Relaxed structures from a DFT study of these cases:
- a Si dangling bond (backed by two N and one O) with added F near the interface of Si2N2O on Si(001)
- a Si dangling bond (backed by two N and one O) near the interface of Si2N2O on Si(001)

They can include metastable forms and reference structures, such as a clean host or a free molecule. Learned potentials proposed many of the starting structures, and made any amorphous part.

A periodic cell (FH8N50O25Si161, net moment 1 μB), relaxed in r2SCAN:
245
Lattice="11.5491 0 0 0 11.5491 0 -0.0578 0.2343 28.0609" pbc="T T T"
O 7.378 7.491 0.137
N 11.326 0.249 0.172
N 3.499 3.359 0.36
Si 9.49 3.91 0.679
Si 6.542 11.498 0.663
Si 1.381 0.355 0.883
Si 5.093 3.706 0.938
Si 5.904 7.638 0.868
Si 1.388 7.774 0.868
Si 9.703 0.108 0.978
Si 10.492 7.815 0.98
Si 2.066 4.045 1.125
Si 1.9 9.815 2.03
Si 5.801 1.811 2.123
Si 9.626 5.871 2.062
Si 5.964 9.655 2.103
Si 9.516 2.077 2.245
Si 5.59 5.72 2.2
Si 9.765 9.676 2.247
Si 1.674 2.11 2.411
Si 1.925 5.998 2.36
Si 7.654 5.816 3.441
Si 3.897 9.766 3.372
Si 3.798 1.916 3.492
Si 7.622 1.988 3.592
Si 11.473 5.785 3.586
Si 7.792 9.625 3.564
Si 0.099 9.756 3.61
Si 11.356 2.048 3.732
Si 3.824 5.934 3.69
Si 3.828 0.045 4.892
Si 3.83 3.886 4.874
Si 7.671 3.941 4.898
Si 7.687 7.706 4.909
Si 11.534 7.77 4.914
Si 3.865 7.903 4.915
Si 7.7 11.581 4.916
Si 11.514 0.082 5.011
Si 11.478 3.957 5.044
Si 5.745 3.936 6.25
Si 1.925 0.073 6.298
Si 5.758 0.062 6.259
Si 1.926 3.894 6.272
Si 9.544 3.934 6.334
Si 1.923 7.788 6.27
Si 5.771 7.805 6.294
Si 9.606 7.754 6.294
Si 9.581 11.598 6.335
Si 5.761 2.009 7.613
Si 1.938 5.83 7.612
Si 5.736 5.844 7.635
Si 1.922 1.996 7.656
Si 9.583 1.995 7.669
Si 9.588 5.842 7.686
Si 1.899 9.698 7.657
Si 5.764 9.723 7.665
Si 9.579 9.677 7.685
Si -0.019 1.998 8.999
Si 3.849 2.019 8.998
Si 7.658 2.004 9.016
Si 0.01 5.797 8.981
Si 3.825 5.814 9.013
Si 7.651 5.829 9.025
Si -0.019 9.689 9.021
Si 3.831 9.713 9.02
Si 7.66 9.719 9.055
Si 0.005 7.72 10.32
Si 3.827 7.752 10.331
Si -0.016 0.09 10.365
Si 3.838 0.12 10.369
Si 7.661 0.114 10.41
Si -0.005 3.897 10.397
Si 3.819 3.901 10.417
Si 7.662 3.9 10.413
Si 7.647 7.761 10.357
Si 9.615 7.72 11.636
Si 9.616 0.099 11.73
Si 1.914 0.159 11.726
Si 5.724 7.716 11.71
Si 1.917 7.752 11.692
Si 5.729 0.12 11.779
Si 1.895 3.894 11.814
Si 5.736 3.876 11.795
Si 9.614 3.887 11.763
Si 9.625 9.646 12.947
Si 1.905 9.734 12.951
Si 5.699 9.665 12.992
Si 5.75 5.808 13.119
Si 1.923 5.865 13.113
Si 9.575 5.852 13.058
Si 9.657 1.976 13.177
Si 1.89 1.993 13.262
Si 5.721 2.003 13.258
Si 7.674 9.526 14.216
Si 3.769 9.685 14.342
Si 0.001 9.813 14.282
Si 11.495 5.98 14.39
Si 7.737 1.93 14.532
Si 3.85 5.792 14.512
Si 7.682 5.766 14.475
Si 3.788 1.982 14.714
Si 11.516 2.037 14.695
Si 7.656 11.358 15.594
Si 7.603 7.733 15.748
Si 3.771 7.79 15.723
Si -0.027 7.982 15.668
Si 7.827 3.88 15.907
Si -0.002 4.185 15.856
Si 3.796 11.432 15.908
Si 11.434 11.487 15.932
Si 3.803 3.999 16.092
Si 9.564 8.203 16.931
Si 5.844 10.681 16.9
Si 1.845 7.846 17.094
Si 5.646 8.159 17.07
Si 5.899 3.664 17.225
Si 9.367 11.11 17.173
Si 9.739 4.416 17.339
Si 1.792 4.636 17.347
Si 1.818 11.09 17.258
O 9.288 1.001 17.993
N 1.664 6.292 18.044
N 1.896 9.43 17.965
N 9.106 9.582 18.05
N 6.088 2.189 18.245
H 10.096 3.331 18.275
O 5.307 7.242 18.424
O 1.485 3.484 18.487
Si 9.772 6.575 18.51
N 1.913 0.635 18.598
N 6.33 4.688 18.61
Si 6.154 0.496 18.725
N 8.253 7.156 19.104
Si 1.717 2.182 19.424
Si 5.484 5.944 19.416
Si 8.857 1.454 19.484
Si 6.654 3.255 19.495
Si 8.308 8.851 19.496
N 4.859 11.203 19.589
Si 3.309 0.314 19.707
Si 1.106 6.544 19.722
N 11.012 7.034 19.694
Si 1.64 9.44 19.677
N 7.497 0.483 19.865
N 3.37 2.018 19.936
N 4.086 5.066 19.921
H 7.882 6.679 19.923
O 6.829 9.4 19.919
N 8.253 3.015 19.951
O 0.06 9.645 19.992
N 2.098 7.906 20.331
O 10.13 1.152 20.433
Si 4.117 3.369 20.638
N 2.514 10.6 20.594
Si 5.526 10.02 20.747
O 5.714 3.094 20.824
N 1.339 5.298 20.817
O 6.225 6.442 20.83
Si 10.849 8.418 20.759
N 0.814 2.459 20.931
N 9.227 8.798 20.956
Si 3.022 5.425 21.204
N 4.753 8.609 21.404
Si 7.487 0.35 21.588
Si 10.85 2.046 21.595
Si 8.443 3.27 21.674
O 10.052 3.476 21.76
Si 1.337 3.864 21.815
Si 3.117 8.127 21.774
N 3.063 3.839 21.855
N 6.023 11.152 21.98
H 7.705 4.452 22.101
Si 5.884 7.425 22.121
O -0.015 8.296 22.225
Si 2.424 10.739 22.276
N 8.691 10.981 22.331
N 3.264 6.568 22.384
N 8.037 1.78 22.479
Si 8.668 9.298 22.499
O 3.611 11.722 22.657
N 7.172 8.441 22.752
O 1.06 11.379 22.811
N 2.624 9.221 22.994
Si 5.113 0.332 23.208
N 10.746 1.376 23.203
Si 9.128 0.71 23.404
N 5.163 2.042 23.383
H 6.047 2.532 23.407
N 0.677 4.032 23.436
N 5.404 6.385 23.507
H 6.828 8.701 23.678
F 1.309 6.305 23.786
Si 11.11 8.175 23.802
Si 0.811 1.033 23.879
O 7.959 6.012 23.935
N 9.711 9.191 23.935
N 2.228 2.042 23.983
Si 3.761 5.978 23.969
N 10.496 6.61 23.966
Si 3.876 2.623 24.306
Si 11.487 5.288 24.343
N 3.425 4.312 24.413
Si 1.834 3.589 24.638
Si 6.533 5.95 24.652
Si 2.244 9.437 24.663
H 2.08 10.857 24.823
N 5.366 11.368 24.812
Si 9.258 5.943 24.862
N 8.489 11.589 24.907
N 9.991 4.412 25.012
N 0.834 8.454 24.976
H 5.175 10.423 25.12
O 6.477 4.44 25.241
Si 9.161 10.057 25.302
O 0.545 0.641 25.437
N 3.233 6.851 25.372
Si 1.517 7.048 25.802
O 6.44 7.074 25.837
O 3.478 9.346 25.791
N 4.138 2.113 25.985
N 0.647 5.617 25.962
Si 5.404 0.982 26.069
O 8.033 9.196 26.117
N 6.853 1.955 26.16
N 9.797 1.761 26.314
N 1.603 3.249 26.335
O 8.937 6.698 26.283
O 10.33 10.517 26.349
Si 8.26 1.008 26.362
Si 9.807 3.472 26.397
Si 10.958 0.485 26.539
Si 6.876 3.622 26.6
Si 7.71 7.698 26.628
Si 3.572 7.96 26.649
Si 2.929 2.466 27.134
Si 0.783 4.465 27.246
N 8.39 3.902 27.319
N 2.022 7.681 27.382
O 5.44 11.661 27.463
O 5.827 4.233 27.635
H 10.016 8.212 27.64
N 10.8 3.957 27.717
O 4.733 8.028 27.745
O 2.411 1.042 27.795
N 8.141 0.31 28.014

A periodic cell (FH8N50O25Si161, charge -1), relaxed in r2SCAN:
245
Lattice="11.5491 0 0 0 11.5491 0 -0.0578 0.2343 28.0609" pbc="T T T"
O 7.343 7.467 0.12
N 11.318 0.218 0.178
N 3.503 3.343 0.359
Si 9.499 3.882 0.726
Si 6.534 11.477 0.675
Si 1.375 0.351 0.889
Si 5.101 3.697 0.923
Si 5.88 7.623 0.874
Si 1.387 7.785 0.902
Si 9.695 0.088 0.988
Si 10.492 7.801 0.982
Si 2.076 4.026 1.142
Si 1.903 9.825 2.038
Si 5.814 1.808 2.107
Si 9.635 5.862 2.068
Si 5.958 9.642 2.102
Si 5.587 5.705 2.193
Si 9.76 9.664 2.248
Si 9.524 2.05 2.264
Si 1.674 2.095 2.416
Si 1.932 5.99 2.359
Si 7.655 5.816 3.439
Si 3.899 9.765 3.381
Si 3.809 1.92 3.486
Si 7.622 1.989 3.596
Si 11.483 5.784 3.591
Si 7.789 9.617 3.567
Si 0.096 9.755 3.612
Si 11.364 2.047 3.746
Si 3.829 5.933 3.693
Si 3.834 0.052 4.887
Si 3.836 3.887 4.868
Si 7.677 3.944 4.893
Si 7.689 7.705 4.91
Si -0.008 7.773 4.913
Si 3.871 7.903 4.915
Si 7.701 11.581 4.911
Si 11.517 0.081 5.012
Si 11.483 3.958 5.044
Si 5.748 3.95 6.245
Si 1.931 0.08 6.296
Si 5.762 0.069 6.257
Si 9.584 0.056 6.333
Si 1.933 3.905 6.27
Si 9.549 3.949 6.333
Si 1.93 7.795 6.271
Si 5.775 7.812 6.297
Si 9.612 7.76 6.294
Si 1.929 2.008 7.649
Si 5.769 2.023 7.603
Si 1.947 5.838 7.611
Si 5.741 5.853 7.635
Si 9.59 2.009 7.661
Si 9.595 5.853 7.688
Si 1.907 9.708 7.656
Si 5.77 9.733 7.663
Si 9.585 9.687 7.682
Si -0.011 2.016 8.993
Si 3.856 2.04 8.988
Si 7.665 2.028 9.005
Si 0.019 5.815 8.982
Si 3.831 5.833 9.014
Si 7.657 5.852 9.024
Si -0.01 9.704 9.019
Si 3.838 9.728 9.02
Si 7.667 9.738 9.05
Si 0.015 7.737 10.322
Si 3.835 7.771 10.334
Si -0.005 0.11 10.36
Si 3.85 0.145 10.36
Si 7.671 0.142 10.395
Si 0.006 3.914 10.397
Si 3.828 3.92 10.415
Si 7.67 3.922 10.408
Si 7.653 7.783 10.355
Si 9.621 7.748 11.634
Si 9.623 0.131 11.715
Si 1.929 0.187 11.718
Si 5.732 7.749 11.709
Si 1.927 7.778 11.697
Si 5.744 0.156 11.762
Si 1.906 3.917 11.815
Si 5.746 3.903 11.791
Si 9.62 3.913 11.757
Si 9.63 9.683 12.934
Si 5.713 9.709 12.976
Si 1.921 9.768 12.951
Si 5.76 5.839 13.114
Si 1.934 5.891 13.117
Si 9.585 5.878 13.055
Si 9.668 2.003 13.17
Si 1.908 2.017 13.263
Si 5.738 2.032 13.254
Si 7.68 9.566 14.203
Si 3.797 9.744 14.33
Si 0.003 9.874 14.259
Si 11.501 6.018 14.386
Si 7.751 1.954 14.527
Si 3.868 5.83 14.511
Si 7.69 5.787 14.469
Si 3.812 2.015 14.711
Si -0.022 2.073 14.682
Si -0.016 8.045 15.633
Si 7.666 11.383 15.601
Si 7.613 7.766 15.722
Si 3.81 7.851 15.7
Si 0.028 4.216 15.847
Si 7.849 3.9 15.907
Si 3.802 11.475 15.919
Si 11.431 11.534 15.931
Si 3.848 4.032 16.089
Si 9.572 8.241 16.891
Si 5.85 10.688 16.894
Si 1.873 7.95 17.02
Si 5.674 8.164 17.07
Si 5.937 3.662 17.244
Si 9.368 11.132 17.181
Si 9.767 4.429 17.325
Si 1.84 4.685 17.307
Si 1.809 11.176 17.262
N 1.747 6.386 17.919
O 9.282 1.005 18.034
N 1.877 9.51 17.959
N 9.113 9.593 18.049
N 6.084 2.171 18.256
H 10.064 3.357 18.297
O 1.529 3.522 18.433
Si 9.827 6.6 18.438
O 5.373 7.222 18.419
N 1.89 0.711 18.613
N 6.379 4.66 18.639
Si 6.148 0.476 18.73
N 8.307 7.141 19.066
Si 5.585 5.948 19.446
Si 8.841 1.414 19.534
Si 1.683 2.28 19.469
Si 6.622 3.215 19.533
Si 8.313 8.831 19.479
Si 1.209 6.668 19.569
N 11.097 7.121 19.558
N 4.833 11.208 19.59
Si 3.293 0.377 19.702
Si 1.638 9.527 19.675
N 7.482 0.425 19.885
H 7.99 6.651 19.899
O 6.815 9.359 19.907
N 3.329 2.056 20
N 8.213 2.956 20.025
N 4.246 5.102 20.064
O 0.067 9.703 20.067
N 2.134 7.999 20.291
O 10.102 1.087 20.491
N 1.561 5.37 20.499
N 2.506 10.679 20.602
Si 10.872 8.398 20.718
Si 5.492 9.974 20.717
Si 4.08 3.381 20.758
O 6.37 6.485 20.832
N 0.665 2.649 20.895
O 5.682 3.018 20.856
N 9.238 8.74 20.946
Si 3.062 5.431 21.224
N 4.737 8.543 21.401
Si 7.459 0.255 21.605
Si 10.812 2.023 21.628
F 11.12 5.11 21.63
Si 0.982 4.243 21.68
Si 8.298 3.15 21.762
Si 3.08 8.112 21.776
N 2.934 3.882 21.868
O 9.865 3.287 21.987
N 5.992 11.059 21.987
Si 5.925 7.428 22.104
H 7.542 4.317 22.199
O -0.018 8.159 22.19
Si 2.425 10.777 22.274
N 8.697 10.918 22.34
N 3.036 6.571 22.494
Si 8.693 9.245 22.489
N 7.918 1.657 22.554
O 3.606 11.72 22.747
N 7.168 8.455 22.758
O 1.076 11.395 22.854
N 2.609 9.248 22.956
Si 5.132 0.288 23.221
N 10.738 1.323 23.246
Si 9.107 0.651 23.421
N 5.17 1.999 23.379
H 6.054 2.485 23.437
N 0.834 4.344 23.518
N 5.37 6.367 23.456
H 6.752 8.866 23.595
Si 11.11 8.065 23.757
Si 0.805 1.049 23.909
O 7.939 6.05 23.884
N 9.745 9.115 23.923
N 2.197 2.082 23.979
Si 3.752 5.945 23.966
N 10.52 6.521 24.032
Si 3.874 2.575 24.283
N 3.53 4.281 24.429
Si 11.32 5.129 24.511
Si 1.914 3.651 24.616
Si 6.509 5.948 24.612
Si 2.238 9.346 24.614
N 0.905 8.232 24.841
N 5.41 11.332 24.823
Si 9.191 5.924 24.858
H 1.873 10.693 24.945
N 8.499 11.516 24.926
N 9.87 4.344 25.057
H 5.214 10.388 25.133
O 6.554 4.448 25.236
Si 9.203 9.997 25.294
N 3.185 6.736 25.417
O 0.581 0.678 25.483
O 3.524 9.248 25.683
O 6.398 7.089 25.786
Si 1.496 7.003 25.903
N 4.126 2.065 25.97
N 0.57 5.622 26.009
Si 5.407 0.957 26.071
O 8.076 9.148 26.12
N 6.857 1.932 26.151
N 9.784 1.704 26.321
N 1.643 3.297 26.314
O 8.864 6.627 26.292
O 10.404 10.46 26.305
Si 8.247 0.95 26.367
Si 10.971 0.448 26.548
Si 9.764 3.398 26.461
Si 6.878 3.601 26.604
Si 7.668 7.672 26.616
Si 3.573 7.916 26.627
Si 2.935 2.461 27.124
Si 0.783 4.431 27.272
N 8.37 3.841 27.387
N 2.014 7.722 27.392
O 5.436 11.642 27.468
O 5.793 4.228 27.589
H 10.024 8.171 27.634
N 10.797 3.908 27.727
O 4.717 8.009 27.736
O 2.384 1.049 27.783
N 8.133 0.271 28.016

A periodic cell (FH8N50O25Si161, charge -1), relaxed in r2SCAN:
245
Lattice="11.5491 0 0 0 11.5491 0 -0.0578 0.2343 28.0609" pbc="T T T"
N 11.292 0.238 0.177
O 7.432 7.495 0.156
N 3.504 3.413 0.367
Si 9.476 3.896 0.684
Si 6.515 11.519 0.679
Si 5.932 7.679 0.848
Si 1.356 0.416 0.876
Si 5.099 3.73 0.941
Si 1.432 7.892 0.902
Si 9.673 0.103 0.994
Si 10.548 7.849 0.964
Si 2.071 3.988 1.235
Si 9.656 5.897 2.014
Si 5.799 1.833 2.13
Si 5.971 9.676 2.109
Si 1.907 9.896 2.068
Si 5.591 5.755 2.172
Si 9.484 2.075 2.252
Si 1.948 6.029 2.316
Si 9.76 9.682 2.256
Si 1.696 2.076 2.481
Si 7.673 5.843 3.406
Si 3.906 9.793 3.392
Si 3.819 1.904 3.528
Si 7.609 1.999 3.614
Si 11.496 5.819 3.554
Si 7.797 9.644 3.577
Si 0.092 9.808 3.623
Si 11.337 2.067 3.741
Si 3.827 5.959 3.674
Si 3.853 0.048 4.926
Si 7.697 0.045 4.93
Si 3.839 3.906 4.857
Si 7.676 3.97 4.879
Si 7.691 7.716 4.9
Si -0.009 7.798 4.893
Si 3.874 7.916 4.912
Si 11.499 0.112 5.029
Si 11.482 3.989 5.019
Si 5.749 3.957 6.237
Si 1.925 0.087 6.3
Si 5.771 0.067 6.287
Si 1.929 3.911 6.253
Si 9.55 3.961 6.317
Si 1.926 7.8 6.259
Si 5.778 7.813 6.292
Si 9.614 7.766 6.283
Si 9.576 0.065 6.35
Si 1.927 2.016 7.645
Si 5.77 2.03 7.608
Si 1.941 5.839 7.599
Si 5.739 5.853 7.63
Si 9.585 2.022 7.66
Si 9.592 5.856 7.677
Si 1.899 9.707 7.651
Si 5.773 9.722 7.673
Si 9.58 9.683 7.683
Si -0.015 2.009 8.99
Si 3.853 2.033 8.988
Si 7.664 2.02 9.01
Si 0.014 5.805 8.972
Si 3.824 5.822 9.004
Si 7.656 5.838 9.016
Si -0.016 9.692 9.017
Si 3.832 9.715 9.015
Si 7.667 9.721 9.056
Si 0.008 7.721 10.315
Si 3.828 7.754 10.326
Si -0.013 0.097 10.355
Si 3.843 0.129 10.357
Si 7.668 0.124 10.397
Si -0.001 3.903 10.393
Si 3.823 3.909 10.413
Si 7.668 3.909 10.408
Si 7.65 7.761 10.35
Si 9.615 7.721 11.626
Si 9.618 0.102 11.72
Si 1.918 0.157 11.715
Si 5.728 7.717 11.696
Si 1.92 7.752 11.686
Si 5.736 0.123 11.762
Si 1.899 3.894 11.81
Si 5.741 3.878 11.786
Si 9.616 3.889 11.758
Si 9.624 9.647 12.935
Si 1.91 9.732 12.946
Si 9.575 5.855 13.048
Si 5.709 9.666 12.971
Si 5.757 5.809 13.107
Si 1.926 5.866 13.109
Si 5.73 2.002 13.247
Si 9.659 1.974 13.173
Si 1.894 1.987 13.253
Si 7.673 9.529 14.204
Si 3.789 9.674 14.318
Si -0.003 9.807 14.264
Si 11.49 5.983 14.373
Si 7.739 1.925 14.528
Si 3.862 5.788 14.495
Si 7.683 5.766 14.466
Si -0.029 2.023 14.682
Si 3.798 1.968 14.696
Si 7.663 11.35 15.596
Si 7.603 7.734 15.735
Si 3.792 7.785 15.711
Si -0.025 7.981 15.657
Si -0.003 4.178 15.825
Si 7.827 3.878 15.902
Si 3.81 11.412 15.883
Si 11.435 11.467 15.926
Si 3.82 3.989 16.066
Si 9.559 8.196 16.918
Si 5.848 10.668 16.895
Si 1.86 7.84 17.055
Si 5.656 8.152 17.073
Si 5.901 3.659 17.222
Si 1.838 11.052 17.206
Si 9.367 11.089 17.172
Si 9.746 4.399 17.318
Si 1.806 4.63 17.279
O 9.291 0.977 18.006
N 1.697 6.281 17.995
N 1.912 9.409 17.955
N 9.099 9.563 18.062
N 6.094 2.168 18.239
H 10.087 3.32 18.268
O 1.495 3.47 18.414
O 5.334 7.247 18.448
N 1.949 0.609 18.531
Si 9.778 6.555 18.474
N 6.307 4.673 18.631
Si 6.151 0.469 18.725
N 8.266 7.123 19.106
Si 1.728 2.148 19.311
Si 8.841 1.416 19.49
Si 6.645 3.231 19.49
Si 5.512 5.96 19.452
Si 8.305 8.82 19.5
N 11.038 7.006 19.647
N 4.86 11.178 19.608
Si 3.317 0.311 19.673
Si 1.143 6.528 19.657
Si 1.656 9.427 19.663
N 7.485 0.446 19.876
N 3.376 2.027 19.87
H 7.929 6.645 19.938
N 8.241 2.981 19.953
N 4.121 5.118 20.021
O 6.826 9.36 19.965
O 0.074 9.615 19.997
N 2.119 7.883 20.315
O 10.091 1.108 20.465
Si 4.119 3.372 20.612
N 2.492 10.626 20.572
N 1.368 5.271 20.739
Si 10.863 8.367 20.727
N 0.779 2.398 20.786
O 5.706 3.063 20.818
Si 5.511 9.99 20.775
O 6.266 6.454 20.871
N 9.243 8.746 20.956
Si 3.009 5.421 21.288
N 4.728 8.568 21.453
Si 7.482 0.298 21.601
Si 10.853 2.018 21.58
Si 1.35 3.782 21.616
Si 8.413 3.216 21.672
O 10.025 3.449 21.761
N 3.044 3.786 21.822
Si 3.069 8.098 21.8
N 6.012 11.119 22.015
H 7.688 4.399 22.118
Si 5.9 7.433 22.158
O 0.01 8.194 22.187
Si 2.399 10.772 22.251
N 8.708 10.937 22.33
N 8.024 1.733 22.488
N 3.054 6.558 22.543
Si 8.699 9.254 22.499
O 3.599 11.724 22.669
N 7.189 8.427 22.782
N 2.533 9.243 22.929
O 1.076 11.428 22.852
Si 5.099 0.344 23.229
N 10.74 1.378 23.207
N 0.661 3.916 23.17
Si 9.131 0.675 23.406
N 5.131 2.055 23.379
H 6.011 2.548 23.437
N 5.371 6.431 23.556
H 6.839 8.738 23.69
N 10.504 6.477 23.817
Si 11.141 8.059 23.758
Si 0.811 1.08 23.915
Si 11.207 4.97 23.933
N 9.753 9.097 23.927
N 2.192 2.113 24.029
O 7.99 5.956 23.994
Si 3.736 6.013 24.095
Si 3.846 2.645 24.316
N 3.438 4.331 24.338
Si 1.821 3.736 24.577
Si 2.219 9.318 24.606
F 1.108 5.501 24.703
Si 6.533 5.93 24.668
N 5.326 11.405 24.841
Si 9.308 5.944 24.91
N 0.894 8.204 24.882
N 8.487 11.526 24.889
N 10.042 4.364 25.029
H 1.858 10.663 24.975
H 5.084 10.467 25.14
O 6.431 4.411 25.219
Si 9.199 10.011 25.283
O 0.56 0.695 25.472
O 3.65 9.226 25.471
N 3.155 6.736 25.585
O 6.505 7.018 25.877
N 4.105 2.185 25.998
Si 5.353 1.025 26.097
N 6.842 1.942 26.139
O 8.059 9.173 26.099
Si 1.432 7.11 26.184
Si 8.23 0.96 26.347
N 9.77 1.702 26.259
N 1.58 3.539 26.299
O 9.03 6.739 26.281
O 10.393 10.478 26.29
Si 9.848 3.388 26.439
Si 10.957 0.461 26.55
Si 6.879 3.607 26.581
Si 3.632 8.053 26.615
Si 7.759 7.69 26.653
N 0.395 6.14 26.998
Si 2.862 2.624 27.108
N 8.412 3.915 27.258
N 2.125 8.173 27.408
Si 0.718 4.585 27.455
O 5.387 11.709 27.49
O 5.859 4.214 27.64
O 2.284 1.2 27.734
O 4.851 8.143 27.652
H 10.024 8.331 27.654
N 10.804 3.778 27.782
N 8.115 0.296 27.999

A periodic cell (FH8N50O25Si161, charge -1), relaxed in r2SCAN:
245
Lattice="11.5491 0 0 0 11.5491 0 -0.0578 0.2343 28.0609" pbc="T T T"
O 7.376 7.483 0.133
N 11.324 0.241 0.166
N 3.501 3.35 0.353
Si 9.489 3.902 0.681
Si 6.537 11.49 0.664
Si 1.379 0.347 0.882
Si 5.096 3.7 0.933
Si 5.901 7.631 0.868
Si 1.385 7.767 0.871
Si 9.7 0.1 0.978
Si 10.492 7.806 0.977
Si 2.067 4.035 1.124
Si 1.898 9.81 2.021
Si 5.802 1.806 2.11
Si 9.624 5.863 2.055
Si 5.965 9.648 2.095
Si 9.514 2.065 2.238
Si 5.584 5.712 2.192
Si 9.762 9.67 2.24
Si 1.668 2.099 2.401
Si 1.923 5.989 2.354
Si 7.65 5.81 3.437
Si 3.895 9.758 3.368
Si 3.796 1.913 3.483
Si 7.619 1.983 3.586
Si 11.471 5.776 3.582
Si 7.791 9.616 3.562
Si 0.096 9.748 3.605
Si 11.353 2.044 3.728
Si 3.821 5.929 3.688
Si 3.824 0.041 4.88
Si 3.83 3.879 4.864
Si 7.67 3.933 4.889
Si 7.683 7.699 4.904
Si 11.532 7.763 4.906
Si 3.864 7.897 4.909
Si 7.697 11.576 4.906
Si 11.51 0.076 5
Si 11.474 3.947 5.037
Si 5.742 3.932 6.243
Si 1.921 0.067 6.29
Si 5.755 0.054 6.25
Si 1.924 3.89 6.264
Si 9.541 3.93 6.329
Si 9.604 7.745 6.29
Si 1.921 7.781 6.265
Si 5.768 7.798 6.292
Si 9.579 11.59 6.328
Si 1.92 1.991 7.647
Si 5.76 2.003 7.603
Si 1.937 5.821 7.605
Si 5.733 5.836 7.631
Si 9.58 1.989 7.661
Si 9.585 5.834 7.683
Si 1.895 9.693 7.65
Si 5.761 9.717 7.659
Si 9.575 9.67 7.679
Si 3.846 2.014 8.99
Si 7.655 1.997 9.01
Si 11.528 1.992 8.992
Si 0.009 5.792 8.976
Si 3.821 5.809 9.009
Si 7.648 5.825 9.022
Si 3.827 9.706 9.016
Si 11.527 9.682 9.017
Si 7.656 9.713 9.051
Si 0.003 7.712 10.317
Si 3.824 7.745 10.329
Si 3.835 0.116 10.365
Si 7.658 0.109 10.406
Si -0.006 3.89 10.394
Si 3.817 3.895 10.413
Si 7.66 3.893 10.409
Si 7.642 7.754 10.355
Si -0.019 11.633 10.361
Si 9.612 7.716 11.632
Si 1.911 0.152 11.723
Si 1.915 7.747 11.691
Si 5.719 7.712 11.707
Si 9.613 11.642 11.726
Si 5.726 0.114 11.775
Si 1.893 3.887 11.812
Si 5.734 3.87 11.791
Si 9.611 3.881 11.759
Si 9.623 9.64 12.945
Si 1.903 9.728 12.953
Si 5.695 9.66 12.99
Si 5.747 5.802 13.117
Si 9.574 5.847 13.055
Si 1.921 5.859 13.113
Si 9.656 1.969 13.176
Si 1.888 1.986 13.262
Si 5.72 1.998 13.257
Si 7.669 9.523 14.209
Si 3.769 9.68 14.341
Si -0.003 9.806 14.279
Si 11.491 5.975 14.387
Si 7.735 1.924 14.528
Si 3.849 5.785 14.509
Si 7.679 5.763 14.47
Si 3.787 1.974 14.711
Si 11.514 2.028 14.692
Si 7.659 11.351 15.593
Si 7.604 7.731 15.742
Si 3.771 7.784 15.723
Si -0.025 7.976 15.668
Si 7.826 3.876 15.903
Si -0.003 4.179 15.854
Si 3.794 11.425 15.909
Si 11.435 11.477 15.934
Si 3.802 3.993 16.092
Si 9.562 8.198 16.927
Si 5.844 10.675 16.895
Si 1.845 7.839 17.089
Si 5.647 8.154 17.065
Si 5.899 3.659 17.219
Si 9.366 11.104 17.167
Si 9.737 4.411 17.333
Si 1.79 4.628 17.341
Si 1.819 11.084 17.252
O 9.289 0.995 17.992
N 1.663 6.284 18.043
N 1.898 9.424 17.966
N 9.106 9.577 18.051
N 6.086 2.182 18.243
H 10.086 3.327 18.274
O 5.308 7.236 18.422
O 1.482 3.476 18.486
Si 9.77 6.57 18.502
N 1.912 0.627 18.598
N 6.329 4.681 18.608
Si 6.152 0.488 18.719
N 8.253 7.149 19.104
Si 1.716 2.175 19.42
Si 5.483 5.938 19.412
Si 8.855 1.446 19.48
Si 6.651 3.248 19.491
Si 8.308 8.846 19.491
N 4.857 11.198 19.589
Si 3.307 0.307 19.704
Si 1.104 6.536 19.716
N 11.01 7.028 19.691
Si 1.64 9.433 19.672
N 7.494 0.477 19.863
N 3.369 2.012 19.936
N 4.085 5.06 19.919
H 7.886 6.673 19.924
O 6.829 9.394 19.921
N 8.25 3.007 19.95
O 0.061 9.639 19.994
N 2.096 7.898 20.329
O 10.127 1.146 20.433
Si 4.115 3.363 20.636
N 2.514 10.592 20.593
Si 5.525 10.014 20.744
O 5.712 3.089 20.821
N 1.337 5.291 20.815
O 6.221 6.435 20.829
Si 10.848 8.411 20.756
N 0.812 2.452 20.929
N 9.226 8.792 20.953
Si 3.019 5.419 21.2
N 4.751 8.604 21.403
Si 7.485 0.343 21.585
Si 10.848 2.04 21.593
Si 8.44 3.262 21.671
O 10.048 3.47 21.758
Si 1.336 3.856 21.812
Si 3.114 8.12 21.77
N 3.062 3.833 21.852
N 6.021 11.145 21.979
H 7.702 4.444 22.098
Si 5.881 7.419 22.119
O -0.018 8.288 22.223
Si 2.421 10.731 22.274
N 8.689 10.974 22.328
N 3.265 6.561 22.381
N 8.034 1.773 22.478
Si 8.667 9.292 22.496
N 7.17 8.434 22.749
O 3.609 11.713 22.658
O 1.058 11.374 22.808
N 2.62 9.212 22.991
Si 5.111 0.326 23.206
N 10.743 1.369 23.2
Si 9.124 0.702 23.404
N 5.159 2.037 23.379
H 6.044 2.524 23.411
N 0.673 4.021 23.432
N 5.403 6.377 23.505
H 6.833 8.685 23.68
F 1.304 6.293 23.771
Si 11.107 8.166 23.798
Si 0.808 1.027 23.877
O 7.958 6.004 23.929
N 9.709 9.183 23.93
N 2.226 2.035 23.98
Si 3.758 5.971 23.967
N 10.493 6.601 23.963
Si 3.873 2.615 24.306
Si 11.486 5.28 24.338
N 3.422 4.306 24.411
Si 1.83 3.582 24.638
Si 6.532 5.94 24.648
Si 2.24 9.426 24.66
H 2.069 10.845 24.82
N 5.366 11.363 24.808
Si 9.256 5.933 24.859
N 8.485 11.581 24.904
N 9.99 4.404 25.008
N 0.831 8.442 24.973
H 5.183 10.416 25.116
O 6.479 4.429 25.233
Si 9.158 10.051 25.299
O 0.542 0.634 25.434
N 3.229 6.846 25.366
Si 1.515 7.04 25.807
O 6.44 7.064 25.833
O 3.474 9.34 25.787
N 4.135 2.105 25.982
N 0.651 5.605 25.955
Si 5.402 0.975 26.069
O 8.03 9.185 26.109
N 6.85 1.948 26.155
N 9.794 1.753 26.305
N 1.601 3.239 26.332
O 8.936 6.689 26.279
O 10.331 10.508 26.339
Si 8.257 1 26.364
Si 9.805 3.464 26.394
Si 10.956 0.478 26.539
Si 6.874 3.614 26.597
Si 7.709 7.689 26.626
Si 3.569 7.953 26.648
Si 2.928 2.456 27.135
Si 0.783 4.455 27.246
N 8.388 3.894 27.315
N 2.021 7.672 27.38
O 5.438 11.65 27.458
O 5.822 4.234 27.623
H 10.016 8.208 27.636
N 10.797 3.952 27.711
O 4.736 8.023 27.737
O 2.408 1.029 27.785
N 8.137 0.3 28.006
